Relaxed point defects in ScTaO4 (P2/c)

Each is one defect in a periodic cell, named by the atoms that it adds and removes. Nearby atoms may have rearranged, and its site needn't be the most stable one. Unless it was free, the lattice is the bulk crystal's, which may come from another functional.

N in place of one O atom (NO159Sc40Ta40, charge -1), loosely relaxed in r2SCAN:
240
Lattice="-14.5454 0 5.1097 -9.487 11.3792 -5.1087 -9.487 -11.3792 -5.1087" pbc="T T T"
Sc -18.997 1.019 -8.943
O -20.17 -0.666 -8.13
O -15.355 -0.653 -8.145
O -15.575 -3.447 -7.992
O -20.392 2.251 -7.987
O -15.548 2.25 -7.955
O -17.688 -2.242 -7.333
O -17.664 3.479 -7.283
O -22.721 0.654 -7.179
O -17.912 0.661 -7.168
Sc -14.261 -6.695 -6.383
Ta -21.477 -3.856 -6.386
Ta -16.665 -3.853 -6.386
Sc -23.875 -1.011 -6.387
Sc -19.066 -1.002 -6.386
Sc -14.262 -0.999 -6.388
Ta -21.47 1.835 -6.385
Ta -16.661 1.848 -6.384
Sc -19.064 4.69 -6.381
Sc -14.288 4.671 -6.419
Ta -11.864 7.521 -6.386
O -20.219 -5.031 -5.597
O -15.416 -5.033 -5.589
O -10.61 -5.04 -5.588
O -29.83 0.654 -5.589
O -25.026 0.654 -5.593
O -20.223 0.657 -5.586
O -15.417 0.654 -5.584
O -10.608 0.653 -5.595
O -15.425 6.342 -5.591
O -10.609 6.343 -5.594
O -15.64 -7.93 -5.442
O -10.866 -7.921 -5.443
O -25.253 -2.241 -5.438
O -20.446 -2.242 -5.439
O -15.637 -2.241 -5.438
O -10.833 -2.242 -5.436
O -25.242 3.445 -5.44
O -15.626 3.441 -5.408
O -10.83 3.446 -5.444
O -20.446 3.45 -5.435
O -10.836 9.135 -5.438
O -12.957 -9.135 -4.772
O -22.561 -3.449 -4.777
O -17.752 -3.443 -4.781
O -12.943 -3.446 -4.779
O -27.355 2.242 -4.78
O -22.558 2.245 -4.775
O -17.749 2.244 -4.761
O -12.943 2.24 -4.786
O -12.951 7.927 -4.779
O -17.975 -6.338 -4.633
O -13.179 -6.338 -4.62
O -32.409 -0.672 -4.624
O -27.588 -0.653 -4.626
O -22.784 -0.652 -4.63
O -17.979 -0.653 -4.622
O -13.172 -0.651 -4.628
O -22.782 5.04 -4.626
O -17.977 5.041 -4.617
O -13.175 5.035 -4.638
Sc -14.327 -10.374 -3.83
Ta -16.728 -7.518 -3.835
Ta -11.926 -7.519 -3.824
Sc -23.929 -4.703 -3.822
Sc -19.134 -4.673 -3.835
Sc -14.326 -4.673 -3.83
Sc -9.519 -4.669 -3.833
Ta -31.147 -1.833 -3.834
Ta -26.343 -1.833 -3.829
Ta -21.534 -1.832 -3.835
Ta -16.726 -1.832 -3.831
Ta -11.925 -1.831 -3.83
Ta -7.116 -1.828 -3.831
Sc -28.757 1.019 -3.842
Sc -23.936 1.007 -3.834
Sc -19.127 1.012 -3.829
Sc -14.329 1.017 -3.835
Sc -9.522 1.012 -3.836
Ta -26.34 3.857 -3.836
Ta -21.532 3.86 -3.831
Ta -16.728 3.859 -3.822
Ta -11.928 3.862 -3.845
Ta -7.115 3.858 -3.831
Sc -19.129 6.701 -3.827
Sc -14.328 6.686 -3.836
Sc -9.522 6.698 -3.834
Ta -11.92 9.544 -3.834
Ta -16.737 9.55 -3.826
O -5.843 -6.359 -3.05
O -25.086 -6.353 -3.015
O -20.281 -6.324 -3.049
O -15.478 -6.338 -3.038
O -10.674 -6.341 -3.035
O -25.089 -0.655 -3.036
O -20.288 -0.65 -3.035
O -10.673 -0.651 -3.037
O -15.481 -0.648 -3.037
O -5.868 -0.647 -3.034
O -25.086 5.036 -3.039
O -20.284 5.038 -3.031
O -15.48 5.037 -3.023
O -10.674 5.037 -3.043
O -5.866 5.039 -3.035
O -15.479 10.726 -3.033
O -20.499 -9.104 -2.917
O -15.699 -9.133 -2.888
O -25.314 -3.452 -2.883
O -20.511 -3.439 -2.883
O -15.704 -3.441 -2.88
O -10.9 -3.439 -2.878
O -6.094 -3.441 -2.885
O -25.306 2.241 -2.886
O -20.508 2.246 -2.882
O -15.701 2.246 -2.87
O -10.899 2.243 -2.897
O -6.095 2.243 -2.884
O -20.511 7.932 -2.885
O -15.703 7.93 -2.884
O -10.901 7.927 -2.885
O -22.635 -7.935 -2.264
O -17.805 -7.927 -2.227
O -13.016 -7.928 -2.218
O -27.427 -2.241 -2.222
O -22.624 -2.24 -2.228
O -17.817 -2.238 -2.224
O -13.015 -2.239 -2.225
O -8.205 -2.232 -2.224
O -27.415 3.448 -2.228
O -22.621 3.449 -2.224
O -17.816 3.448 -2.213
O -13.014 3.445 -2.239
O -8.205 3.449 -2.227
O -17.817 9.139 -2.219
O -13.013 9.132 -2.225
O -18.035 -10.721 -2.078
O -27.652 -5.036 -2.07
O -22.843 -5.041 -2.064
O -18.034 -5.027 -2.086
O -13.234 -5.032 -2.072
O -8.442 -5.018 -2.063
O -27.651 0.652 -2.077
O -22.845 0.654 -2.073
O -18.041 0.655 -2.068
O -13.236 0.65 -2.082
O -8.43 0.658 -2.075
O -27.653 6.342 -2.071
O -22.845 6.341 -2.072
O -18.04 6.345 -2.067
O -13.234 6.34 -2.074
O -8.425 6.346 -2.077
Ta -16.79 -9.544 -1.281
Sc -19.19 -6.693 -1.289
Sc -14.389 -6.691 -1.276
Ta -26.396 -3.86 -1.276
Ta -21.6 -3.853 -1.275
Ta -16.797 -3.853 -1.269
Ta -11.985 -3.852 -1.275
Ta -7.179 -3.851 -1.279
Sc -24 -1.008 -1.276
Sc -19.195 -1.005 -1.277
Sc -14.392 -1.002 -1.277
Sc -9.584 -1.001 -1.272
Sc -4.779 -1.008 -1.275
Ta -26.405 1.832 -1.286
Ta -21.597 1.835 -1.278
Ta -16.791 1.832 -1.267
Ta -11.986 1.832 -1.288
Ta -7.183 1.835 -1.275
Ta -2.379 1.833 -1.269
Sc -24.002 4.681 -1.278
Sc -19.19 4.683 -1.271
Sc -14.379 4.675 -1.265
Sc -9.582 4.687 -1.284
Ta -21.596 7.523 -1.277
Ta -16.785 7.524 -1.275
Sc -19.202 10.391 -1.274
Ta -21.65 -9.526 -1.221
Sc -23.975 -6.734 -1.247
O -20.34 -5.023 -0.495
O -15.539 -5.032 -0.481
O -10.741 -5.03 -0.473
O -1.143 0.645 -0.481
O -20.349 0.657 -0.48
O -15.543 0.653 -0.478
O -10.737 0.657 -0.487
O -5.933 0.654 -0.48
O -20.347 6.343 -0.479
O -15.541 6.341 -0.475
O -10.957 3.45 -0.357
O -20.538 -7.907 -0.347
O -20.575 -2.231 -0.33
O -15.77 -2.239 -0.329
O -10.964 -2.238 -0.327
O -6.157 -2.239 -0.326
O -20.571 3.448 -0.327
O -15.768 3.447 -0.319
O -20.572 9.135 -0.33
N -22.71 -9.089 0.331
O -22.691 -3.428 0.326
O -17.883 -3.45 0.333
O -13.076 -3.443 0.33
O -8.269 -3.441 0.332
O -22.686 2.246 0.328
O -17.882 2.244 0.336
O -13.079 2.245 0.305
O -8.267 2.25 0.327
O -22.681 7.924 0.333
O -17.876 7.931 0.333
O -22.898 -6.279 0.491
O -18.084 -6.338 0.466
O -18.108 -0.652 0.484
O -13.298 -0.654 0.475
O -8.49 -0.65 0.481
O -3.689 -0.656 0.483
O -22.909 -0.645 0.481
O -22.91 5.036 0.481
O -18.1 5.038 0.488
O -13.291 5.031 0.48
Ta -21.716 -7.573 1.233
Sc -19.278 -4.714 1.285
Sc -14.452 -4.678 1.28
Ta -16.86 -1.836 1.278
Ta -12.051 -1.827 1.282
Sc -19.258 1.012 1.281
Sc -14.441 1.017 1.283
Sc -9.664 1.03 1.286
Ta -12.021 3.842 1.275
Ta -16.849 3.859 1.291
Sc -19.254 6.699 1.279
O -15.612 -0.653 2.066
O -10.797 -0.651 2.068
O -15.833 -3.448 2.225
O -15.839 2.238 2.233
O -17.943 -2.239 2.89
O -13.139 -2.247 2.885
O -17.955 3.445 2.883
O -13.364 0.638 3.017
O -18.177 0.655 3.041
Sc -14.516 -0.994 3.824

N in place of one O atom (NO159Sc40Ta40, charge +1), relaxed in r2SCAN:
240
Lattice="-14.5454 0 5.1097 -9.487 11.3792 -5.1087 -9.487 -11.3792 -5.1087" pbc="T T T"
Ta -16.603 -1.88 -8.942
Sc -19.033 0.928 -8.899
O -16.021 1.973 -8.462
O -15.34 -0.692 -8.175
O -20.167 -0.682 -8.113
O -15.58 -3.473 -7.988
O -20.361 2.238 -7.975
O -17.691 -2.263 -7.326
O -17.604 3.522 -7.295
O -22.716 0.649 -7.183
O -17.985 0.633 -7.108
Sc -14.259 -6.703 -6.384
Ta -21.467 -3.868 -6.38
Ta -16.666 -3.871 -6.377
Ta -11.889 -3.844 -6.386
Sc -19.077 -1.057 -6.355
Sc -23.874 -1.009 -6.387
Sc -14.284 -1.004 -6.403
Ta -21.467 1.823 -6.379
Ta -11.87 1.827 -6.385
Sc -19.077 4.702 -6.386
Ta -16.8 1.867 -6.343
Sc -14.225 4.699 -6.344
O -29.758 0.622 -5.664
O -15.424 0.73 -5.692
O -20.223 -5.051 -5.586
O -15.412 -5.045 -5.58
O -10.639 -5.03 -5.601
O -25.028 0.647 -5.589
O -20.246 0.627 -5.567
O -10.626 0.647 -5.589
O -15.41 6.339 -5.58
O -10.6 6.338 -5.585
O -15.648 3.431 -5.465
O -10.778 -7.96 -5.417
O -15.633 -7.941 -5.439
O -25.246 -2.256 -5.44
O -20.452 -2.268 -5.415
O -15.649 -2.234 -5.443
O -10.849 -2.241 -5.431
O -25.257 3.436 -5.431
O -20.442 3.443 -5.437
O -10.851 3.443 -5.447
O -10.825 9.134 -5.429
O -12.927 -9.141 -4.781
O -22.564 -3.453 -4.774
O -17.756 -3.448 -4.776
O -12.965 -3.44 -4.777
O -27.38 2.228 -4.792
O -22.561 2.24 -4.78
O -17.802 2.221 -4.769
O -12.957 2.248 -4.781
O -12.938 7.932 -4.779
O -27.582 -0.68 -4.657
O -13.154 -6.354 -4.629
O -17.976 -6.346 -4.617
O -32.42 -0.714 -4.602
O -22.79 -0.66 -4.62
O -17.985 -0.663 -4.608
O -13.193 -0.643 -4.643
O -22.784 5.029 -4.628
O -17.969 5.026 -4.632
O -13.155 5.046 -4.595
Sc -28.695 0.907 -3.892
Sc -14.34 1.012 -3.861
Sc -14.317 -10.373 -3.835
Ta -16.722 -7.529 -3.835
Ta -11.908 -7.533 -3.829
Sc -23.946 -4.667 -3.84
Sc -19.137 -4.678 -3.833
Sc -14.323 -4.694 -3.825
Sc -9.559 -4.645 -3.841
Ta -26.326 -1.853 -3.833
Ta -21.554 -1.845 -3.819
Ta -16.727 -1.841 -3.826
Ta -11.944 -1.82 -3.832
Ta -7.117 -1.837 -3.83
Sc -23.941 1.008 -3.83
Sc -19.178 0.964 -3.799
Sc -9.523 1.002 -3.828
Ta -26.349 3.844 -3.832
Ta -21.536 3.849 -3.832
Ta -11.912 3.847 -3.817
Ta -7.115 3.85 -3.829
Ta -16.704 3.871 -3.825
Sc -19.126 6.696 -3.831
Sc -14.311 6.711 -3.821
Sc -9.513 6.681 -3.822
Ta -16.713 9.538 -3.846
Ta -11.93 9.53 -3.827
O -25.115 -6.328 -3.068
O -15.483 -0.64 -3.052
O -5.792 -6.383 -2.997
O -20.292 -6.338 -3.03
O -15.474 -6.35 -3.034
O -10.667 -6.338 -3.04
O -25.1 -0.656 -3.037
O -20.297 -0.672 -3.014
O -10.686 -0.651 -3.038
O -5.862 -0.662 -3.035
O -25.105 5.023 -3.031
O -20.285 5.033 -3.045
O -15.469 5.038 -3.034
O -10.663 5.023 -3.027
O -5.864 5.027 -3.035
O -15.47 10.718 -3.044
O -20.457 -9.13 -2.869
O -15.694 -9.14 -2.884
O -20.517 -3.457 -2.869
O -6.086 -3.46 -2.888
O -25.326 -3.443 -2.881
O -15.698 -3.447 -2.883
O -10.915 -3.433 -2.885
O -25.329 2.236 -2.878
O -20.515 2.238 -2.875
O -15.717 2.235 -2.909
O -10.897 2.24 -2.872
O -6.086 2.234 -2.885
O -20.504 7.931 -2.888
O -15.696 7.927 -2.889
O -10.896 7.918 -2.875
O -22.614 -7.95 -2.16
O -17.806 -7.938 -2.225
O -12.998 -7.937 -2.229
O -22.637 -2.254 -2.218
O -8.203 -2.254 -2.227
O -27.441 -2.236 -2.233
O -17.811 -2.243 -2.216
O -13.022 -2.237 -2.222
O -27.48 3.416 -2.245
O -22.626 3.439 -2.225
O -17.805 3.449 -2.237
O -13.009 3.445 -2.213
O -8.2 3.436 -2.222
O -17.807 9.11 -2.247
O -13.014 9.122 -2.222
O -18.014 -10.753 -2.094
O -27.665 -5.035 -2.077
O -22.86 -5.036 -2.079
O -18.042 -5.021 -2.072
O -13.233 -5.043 -2.069
O -8.414 -5.044 -2.112
O -22.855 0.646 -2.069
O -18.045 0.646 -2.062
O -8.426 0.644 -2.075
O -27.675 0.66 -2.096
O -13.246 0.668 -2.085
O -27.632 6.341 -2.058
O -22.849 6.331 -2.08
O -18.035 6.326 -2.078
O -13.233 6.333 -2.059
O -8.425 6.327 -2.061
Ta -16.789 -9.558 -1.288
Ta -21.509 -9.541 -1.271
Sc -24.057 -6.672 -1.334
Sc -19.165 -6.674 -1.29
Sc -14.387 -6.714 -1.276
Ta -21.603 -3.868 -1.269
Ta -16.781 -3.853 -1.273
Ta -11.995 -3.855 -1.274
Ta -7.173 -3.87 -1.284
Sc -24.009 -1.012 -1.271
Sc -19.193 -1.026 -1.259
Sc -14.392 -0.989 -1.279
Sc -9.585 -1.018 -1.285
Sc -4.766 -1.014 -1.279
Ta -21.605 1.824 -1.268
Ta -16.79 1.827 -1.283
Ta -11.992 1.829 -1.266
Ta -7.174 1.823 -1.281
Sc -24.001 4.672 -1.276
Sc -19.202 4.665 -1.288
Sc -14.378 4.679 -1.262
Sc -9.578 4.663 -1.263
Ta -26.381 7.526 -1.273
Ta -21.596 7.507 -1.287
Ta -16.79 7.51 -1.285
Sc -19.185 10.317 -1.317
O -15.539 -5.043 -0.485
O -10.728 -5.028 -0.489
O -20.353 0.643 -0.477
O -10.736 0.649 -0.486
O -5.921 0.646 -0.484
O -15.537 0.664 -0.472
O -1.102 0.657 -0.469
O -20.349 6.326 -0.493
O -15.537 6.336 -0.489
O -20.587 -7.848 -0.36
O -20.368 -5.047 -0.443
O -20.579 -2.254 -0.326
O -6.144 -2.254 -0.34
O -15.759 -2.238 -0.329
O -10.966 -2.244 -0.335
O -20.576 3.436 -0.327
O -15.768 3.443 -0.338
O -10.973 3.447 -0.308
O -20.57 9.115 -0.336
O -13.077 -3.451 0.333
O -8.26 -3.459 0.317
O -22.697 -3.448 0.331
O -17.869 -3.445 0.336
O -22.694 2.236 0.333
O -17.882 2.238 0.323
O -8.262 2.239 0.325
O -22.678 7.9 0.327
O -17.878 7.92 0.319
O -22.974 -6.316 0.428
O -13.063 2.232 0.36
O -18.091 -6.338 0.477
O -22.915 -0.659 0.486
O -18.096 -0.656 0.489
O -8.483 -0.667 0.469
O -3.674 -0.656 0.482
O -13.298 -0.646 0.491
O -22.911 5.024 0.483
O -18.115 5.024 0.474
O -13.303 5.024 0.508
N -22.253 -9.352 0.764
Ta -21.681 -7.374 1.227
Sc -19.23 -4.681 1.292
Sc -14.454 -4.697 1.275
Ta -16.841 -1.83 1.283
Ta -12.051 -1.839 1.273
Sc -19.259 0.999 1.277
Sc -14.442 1.006 1.302
Sc -9.623 0.99 1.265
Ta -16.868 3.845 1.263
Ta -12.053 3.851 1.303
Sc -19.262 6.685 1.267
O -10.796 -0.66 2.056
O -15.592 -0.65 2.085
O -15.815 -3.446 2.228
O -15.818 2.251 2.228
O -17.931 -2.246 2.885
O -13.129 -2.241 2.887
O -17.924 3.446 2.895
O -18.152 0.648 3.036
O -13.355 0.705 3.116
Sc -14.502 -1.017 3.844
Ta -16.905 1.826 3.831

Zr in place of one Ta atom (O64Sc16Ta15Zr, charge +1), loosely relaxed in r2SCAN:
96
Lattice="9.613 -5.6896 -0.0004 -9.613 -5.6896 0.0004 0.252 -5.6896 -10.2183" pbc="T T T"
O -3.18 -14.827 -9.902
O -3.24 -9.129 -9.894
O 1.594 -9.133 -9.907
O -3.397 -12.059 -9.77
O 1.231 -11.957 -9.831
O 6.192 -12.016 -9.757
O 1.353 -6.381 -9.706
O 2.044 -15.107 -9.43
Sc -4.522 -10.497 -9.003
Sc 0.184 -10.351 -8.979
Sc 0.157 -16.187 -8.881
Ta -2.136 -13.23 -8.941
Zr 2.624 -12.965 -8.942
Sc 5.065 -10.351 -8.906
Ta 2.625 -7.558 -8.942
Ta -2.227 -7.541 -8.943
O -6.41 -9.421 -8.455
O -5.715 -12.071 -8.178
O -0.943 -12.015 -8.127
O 4.019 -11.958 -8.053
O -0.966 -6.37 -8.115
O -1.124 -14.818 -7.99
O -1.184 -9.138 -7.982
O 3.656 -9.134 -7.977
O -3.334 -7.971 -7.351
O 6.355 -7.928 -7.354
O 1.527 -7.953 -7.334
O 1.563 -13.603 -7.245
O 1.356 -10.753 -7.234
O -3.507 -10.732 -7.208
O 6.169 -10.712 -7.16
O 1.234 -5.071 -7.12
Sc 0.165 -12.343 -6.368
Ta -2.251 -9.568 -6.385
Ta 2.567 -9.555 -6.382
Ta 7.391 -9.514 -6.374
Sc 0.138 -6.75 -6.366
Sc 4.949 -6.703 -6.406
Ta -7.23 -9.511 -6.319
Sc -4.606 -6.671 -6.346
O -5.814 -10.645 -5.706
O -0.985 -10.707 -5.563
O 3.823 -10.705 -5.564
O -1.007 -5.037 -5.586
O -6.04 -7.95 -5.468
O -1.204 -13.592 -5.425
O -1.244 -7.951 -5.447
O 3.56 -7.905 -5.443
O -3.351 -9.128 -4.79
O 1.469 -9.133 -4.778
O 6.291 -9.095 -4.783
O 6.048 -6.314 -4.653
O 1.427 -3.471 -4.732
O 1.271 -12.019 -4.598
O -3.533 -6.333 -4.6
O 1.226 -6.334 -4.62
Sc -4.741 -10.366 -3.886
Sc 4.978 -10.377 -3.857
Sc 0.125 -10.366 -3.78
Ta -2.308 -7.555 -3.833
Ta -7.078 -7.506 -3.819
Ta 2.463 -7.506 -3.847
Ta 7.305 -7.475 -3.833
Sc 0.019 -4.688 -3.809
O -1.082 -6.334 -3.065
O 3.727 -6.33 -3.068
O -1.049 -12.005 -3.013
O -5.841 -6.335 -3.046
O 3.571 -9.16 -2.934
O -6.084 -9.133 -2.888
O -1.265 -9.129 -2.876
O -1.295 -3.406 -2.884
O -3.372 -7.95 -2.218
O 1.425 -7.949 -2.197
O 6.203 -7.902 -2.242
O 1.437 -2.215 -2.223
O -3.609 -5.037 -2.079
O 1.174 -5.016 -2.102
O 5.982 -5.018 -2.103
O 1.198 -10.645 -1.96
Ta -2.366 -9.568 -1.28
Ta 2.614 -9.511 -1.346
Sc -4.754 -6.75 -1.299
Sc -0.009 -6.671 -1.319
Sc 4.832 -6.654 -1.298
Ta 2.43 -3.865 -1.284
Ta -2.395 -3.824 -1.293
Sc 0.049 -1.013 -1.26
O -1.109 -10.732 -0.458
O -5.852 -5.072 -0.545
O -1.172 -5.022 -0.506
O 3.435 -7.914 -0.421
O 3.642 -5.063 -0.433
O -1.281 -7.971 -0.314
O 3.47 -2.264 -0.332
O -1.357 -2.239 -0.312

Zr in place of one Ta atom (O64Sc16Ta15Zr, atomic moments summing to 0.8 μB), relaxed in r2SCAN:
96
Lattice="9.613 -5.6896 -0.0004 -9.613 -5.6896 0.0004 0.252 -5.6896 -10.2183" pbc="T T T"
O 1.566 -14.855 -9.931
O -3.203 -14.827 -9.889
O -3.212 -9.134 -9.885
O 1.592 -9.127 -9.891
O 1.285 -11.966 -9.799
O -3.438 -12.039 -9.739
O 6.184 -12.035 -9.734
O 1.372 -6.347 -9.737
Sc 0.206 -10.372 -8.973
Sc 0.228 -16.062 -8.939
Ta -2.193 -13.222 -8.948
Zr 2.622 -13.197 -8.942
Sc -4.596 -10.373 -8.944
Sc 5.039 -10.373 -8.911
Ta -2.174 -7.532 -8.937
Ta 2.623 -7.525 -8.943
O -0.934 -12.037 -8.153
O -5.738 -12.038 -8.146
O 3.966 -11.971 -8.085
O -0.928 -6.35 -8.145
O -1.155 -14.825 -7.998
O -5.937 -9.169 -7.954
O -1.164 -9.139 -7.992
O 3.654 -9.129 -7.993
O -3.26 -7.933 -7.329
O 1.533 -7.945 -7.341
O 6.346 -7.929 -7.332
O 1.509 -13.664 -7.25
O 1.332 -10.755 -7.217
O -3.487 -10.734 -7.188
O 6.149 -10.725 -7.165
O 1.319 -5.06 -7.181
Sc 0.167 -12.392 -6.386
Ta -2.245 -9.552 -6.385
Ta 2.559 -9.559 -6.397
Ta -7.059 -9.544 -6.391
Ta 7.386 -9.539 -6.38
Sc -4.632 -6.712 -6.361
Sc 0.168 -6.707 -6.381
Sc 4.954 -6.691 -6.379
O -5.805 -10.741 -5.579
O -0.991 -10.724 -5.591
O 3.807 -10.731 -5.587
O -0.982 -5.036 -5.594
O -6.011 -7.95 -5.412
O -1.221 -7.936 -5.44
O 3.586 -7.943 -5.449
O 8.398 -7.928 -5.433
O -3.338 -9.136 -4.783
O 1.462 -9.139 -4.81
O 6.283 -9.132 -4.779
O 1.491 -3.468 -4.74
O 1.255 -12.037 -4.627
O 1.246 -6.352 -4.627
O -3.546 -6.334 -4.61
O 6.057 -6.336 -4.628
Sc -4.727 -10.368 -3.839
Sc 0.107 -10.37 -3.826
Sc 4.899 -10.369 -3.836
Ta -7.12 -7.537 -3.827
Ta -2.31 -7.532 -3.832
Ta 2.501 -7.536 -3.837
Ta 7.303 -7.518 -3.832
Sc 0.095 -4.68 -3.83
O -1.071 -6.336 -3.054
O -1.063 -12.028 -3.036
O -5.865 -6.352 -3.039
O 3.74 -6.347 -3.039
O 3.502 -9.158 -2.926
O -6.082 -9.14 -2.855
O -1.284 -9.138 -2.883
O -1.29 -3.444 -2.886
O 1.392 -7.949 -2.253
O -3.397 -7.935 -2.223
O 6.21 -7.927 -2.231
O 1.409 -2.253 -2.215
O 1.184 -10.741 -2.085
O -3.639 -5.034 -2.07
O 1.185 -5.04 -2.079
O 5.982 -5.033 -2.073
Ta -2.376 -9.551 -1.279
Ta 2.44 -9.544 -1.274
Sc -4.787 -6.706 -1.284
Sc 0.014 -6.712 -1.301
Sc 4.826 -6.704 -1.279
Ta 2.434 -3.87 -1.268
Ta -2.391 -3.85 -1.285
Sc 0.04 -1.003 -1.285
O -1.134 -10.736 -0.477
O -5.94 -5.061 -0.483
O -1.156 -5.038 -0.5
O 3.485 -7.976 -0.414
O 3.66 -5.066 -0.448
O -1.357 -7.934 -0.336
O 3.462 -2.256 -0.324
O -1.349 -2.243 -0.332
